Relaxed surfaces of BaThSc2Ge2N (P4/nmm)

Miller indices refer to the conventional cell with roughly a = 4.5 Å, c = 16.1 Å. A slab's termination, or an adsorbate's site, needn't be the most stable one. Unless it was free, the lattice is the bulk crystal's, which may come from another functional.

A (001) slab (2 Ba, 4 Ge, 2 N, 4 Sc and 2 Th atoms), relaxed in r2SCAN:
14
Lattice="4.4015 0 0 0 4.4015 0 0 0 29.6824" pbc="T T F"
Ba 3.301 3.301 7.861
Ge 1.1 1.1 9.031
Sc 3.301 1.1 10.819
Sc 1.1 3.301 10.819
N 3.301 3.301 11.031
Ge 1.1 1.1 12.972
Th 3.301 3.301 13.496
Th 1.1 1.1 16.187
Ge 3.301 3.301 16.71
N 1.1 1.1 18.652
Sc 3.301 1.1 18.863
Sc 1.1 3.301 18.863
Ge 3.301 3.301 20.652
Ba 1.1 1.1 21.821

A (001) slab with Ba2 beyond the crystal's formula (4 Ba, 4 Ge, 2 N, 4 Sc and 2 Th atoms), relaxed in r2SCAN:
16
Lattice="4.4015 0 0 0 4.4015 0 0 0 35.1468" pbc="T T F"
Ba 1.1 1.1 7.673
Ba 3.301 3.301 10.616
Ge 1.1 1.1 11.741
Sc 3.301 1.1 13.55
Sc 1.1 3.301 13.55
N 3.301 3.301 13.78
Ge 1.1 1.1 15.701
Th 3.301 3.301 16.226
Th 1.1 1.1 18.921
Ge 3.301 3.301 19.445
N 1.1 1.1 21.367
Sc 3.301 1.1 21.597
Sc 1.1 3.301 21.597
Ge 3.301 3.301 23.406
Ba 1.1 1.1 24.531
Ba 3.301 3.301 27.474
